Relaxed crystal structures

KCu2Se2 (I4/mmm), no spin, relaxed in PBE:
{"group": "I4/mmm", "cell": {"a": 3.97, "c": 14.032}, "sites": [["K", "2a", 0, 0, 0], ["Cu", "4d", 0, 0.5, 0.25], ["Se", "4e", 0, 0, 0.3553]]}

CsCuNiSe2 (I-4m2), relaxed in PBE:
{"group": "I-4m2", "cell": {"a": 4.092, "c": 14.524}, "sites": [["Cs", "2a", 0, 0, 0], ["Ni", "2c", 0, 0.5, 0.25], ["Cu", "2d", 0, 0.5, 0.75], ["Se", "4e", 0, 0, 0.3416]]}

KNi4Se2 (Cmmm), relaxed in PBE:
{"group": "Cmmm", "cell": {"a": 3.765, "b": 17.244, "c": 3.765}, "sites": [["K", "2a", 0, 0, 0], ["Ni", "4j", 0, 0.2014, 0.5], ["Ni", "4i", 0, 0.2998, 0], ["Se", "4j", 0, 0.3802, 0.5]]}

KNi4H2Se2 (Cmmm), relaxed in PBE:
{"group": "Cmmm", "cell": {"a": 3.766, "b": 17.641, "c": 3.8}, "sites": [["K", "2a", 0, 0, 0], ["Ni", "4j", 0, 0.1997, 0.5], ["Ni", "4i", 0, 0.3031, 0], ["Se", "4j", 0, 0.383, 0.5], ["H", "4i", 0, 0.2063, 0]]}

CsNi4H2Se2 (Cmmm), relaxed in PBE:
{"group": "Cmmm", "cell": {"a": 3.813, "b": 18.731, "c": 3.837}, "sites": [["Cs", "2a", 0, 0, 0], ["Ni", "4j", 0, 0.2028, 0.5], ["Ni", "4i", 0, 0.2992, 0], ["Se", "4j", 0, 0.3729, 0.5], ["H", "4i", 0, 0.2087, 0]]}

RbNi2Se2 (I4/mmm), relaxed in PBE:
{"group": "I4/mmm", "cell": {"a": 3.98, "c": 13.849}, "sites": [["Rb", "2a", 0, 0, 0], ["Ni", "4d", 0, 0.5, 0.25], ["Se", "4e", 0, 0, 0.3458]]}

CsNi2Cu2Se2 (Cmmm), relaxed in PBE:
{"group": "Cmmm", "cell": {"a": 3.9, "b": 17.485, "c": 4.13}, "sites": [["Cs", "2a", 0, 0, 0], ["Ni", "4j", 0, 0.2064, 0.5], ["Cu", "4i", 0, 0.295, 0], ["Se", "4j", 0, 0.3681, 0.5]]}

CsNi5SnSe2 (P4/mmm), relaxed in PBE:
{"group": "P4/mmm", "cell": {"a": 3.879, "c": 10.916}, "sites": [["Sn", "1a", 0, 0, 0], ["Ni", "1c", 0.5, 0.5, 0], ["Ni", "4i", 0, 0.5, 0.162], ["Se", "2h", 0.5, 0.5, 0.2843], ["Cs", "1b", 0, 0, 0.5]]}

CsNi4Ga2Se2 (P4/mmm), no spin, relaxed in PBE:
{"group": "P4/mmm", "cell": {"a": 4.053, "c": 10.142}, "sites": [["Ga", "1a", 0, 0, 0], ["Ga", "1c", 0.5, 0.5, 0], ["Ni", "4i", 0, 0.5, 0.1423], ["Se", "2h", 0.5, 0.5, 0.2781], ["Cs", "1b", 0, 0, 0.5]]}

CsNi5InSe2 (P4/mmm), relaxed in PBE:
{"group": "P4/mmm", "cell": {"a": 3.858, "c": 11.031}, "sites": [["In", "1a", 0, 0, 0], ["Ni", "1c", 0.5, 0.5, 0], ["Ni", "4i", 0, 0.5, 0.1645], ["Se", "2h", 0.5, 0.5, 0.2848], ["Cs", "1b", 0, 0, 0.5]]}
